Relaxed crystal structures

MgZr8 (C2/m), relaxed in r2SCAN:
{"group": "C2/m", "cell": {"a": 11.722, "b": 9.704, "c": 7.59, "beta": 104.42}, "sites": [["Mg", "4i", 0.1947, 0, 0.1357], ["Zr", "4i", 0.524, 0, 0.8076], ["Zr", "4i", 0.8617, 0, 0.4728], ["Zr", "8j", 0.1974, 0.3341, 0.1412], ["Zr", "8j", 0.5245, 0.3344, 0.8017], ["Zr", "8j", 0.8603, 0.3324, 0.467]]}

MgRuSn2 (Cmcm), relaxed in r2SCAN:
{"group": "Cmcm", "cell": {"a": 3.583, "b": 10.439, "c": 8.488}, "sites": [["Mg", "4c", 0, 0.0563, 0.25], ["Ru", "4c", 0, 0.7728, 0.25], ["Sn", "8f", 0, 0.3628, 0.0382]]}

Ni7Al (I4/mmm), relaxed in r2SCAN:
{"group": "I4/mmm", "cell": {"a": 3.501, "c": 14.031}, "sites": [["Ni", "2a", 0, 0, 0], ["Ni", "4e", 0, 0, 0.2485], ["Ni", "8g", 0, 0.5, 0.1273], ["Al", "2b", 0, 0, 0.5]]}

Ni7Al (I4/mmm), relaxed in PBEsol:
{"group": "I4/mmm", "cell": {"a": 3.487, "c": 13.974}, "sites": [["Ni", "2a", 0, 0, 0], ["Ni", "4e", 0, 0, 0.2488], ["Ni", "8g", 0, 0.5, 0.1272], ["Al", "2b", 0, 0, 0.5]]}

Ca3Ga2Si2 (Immm), relaxed in r2SCAN:
{"group": "Immm", "cell": {"a": 4.037, "b": 4.496, "c": 18.151}, "sites": [["Ca", "2a", 0, 0, 0], ["Ca", "4j", 0.5, 0, 0.1845], ["Ga", "4i", 0, 0, 0.4335], ["Si", "4j", 0.5, 0, 0.3578]]}

Mg3Ga2Si2 (Immm), relaxed in r2SCAN:
{"group": "Immm", "cell": {"a": 3.879, "b": 4.13, "c": 16.893}, "sites": [["Mg", "2a", 0, 0, 0], ["Mg", "4j", 0.5, 0, 0.1881], ["Ga", "4i", 0, 0, 0.4292], ["Si", "4j", 0.5, 0, 0.3471]]}

Sc3Pd7Si4 (C2/m), relaxed in r2SCAN:
{"group": "C2/m", "cell": {"a": 15.022, "b": 3.91, "c": 9.134, "beta": 124.41}, "sites": [["Sc", "2a", 0, 0, 0], ["Sc", "4i", 0.3258, 0, 0.3285], ["Pd", "2c", 0, 0, 0.5], ["Pd", "4i", 0.1699, 0, 0.4242], ["Pd", "4i", 0.3063, 0, 0.9649], ["Pd", "4i", 0.4909, 0, 0.7227], ["Si", "4i", 0.1102, 0, 0.8261], ["Si", "4i", 0.3336, 0, 0.7337]]}

MgZr8 (I4/mmm), relaxed in PBEsol:
{"group": "I4/mmm", "cell": {"a": 9.662, "c": 4.262}, "sites": [["Mg", "2a", 0, 0, 0], ["Zr", "8h", 0.331, 0.331, 0], ["Zr", "8i", 0.3344, 0, 0]]}

MgRuSn2 (P42/mnm), relaxed in r2SCAN:
{"group": "P4_2/mnm", "cell": {"a": 7.073, "c": 6.802}, "sites": [["Ru", "4f", 0.3503, 0.3503, 0], ["Mg", "4c", 0, 0.5, 0], ["Sn", "8j", 0.1502, 0.1502, 0.2504]]}

MgRhSn2 (P42/mnm), relaxed in r2SCAN:
{"group": "P4_2/mnm", "cell": {"a": 7.209, "c": 6.889}, "sites": [["Rh", "4f", 0.3141, 0.3141, 0], ["Mg", "4c", 0, 0.5, 0], ["Sn", "8j", 0.1436, 0.1436, 0.2833]]}

MgRhSn2 (Cmcm), relaxed in r2SCAN:
{"group": "Cmcm", "cell": {"a": 4.045, "b": 9.867, "c": 8.151}, "sites": [["Mg", "4c", 0, 0.067, 0.25], ["Rh", "4c", 0, 0.7828, 0.25], ["Sn", "8f", 0, 0.3571, 0.0462]]}
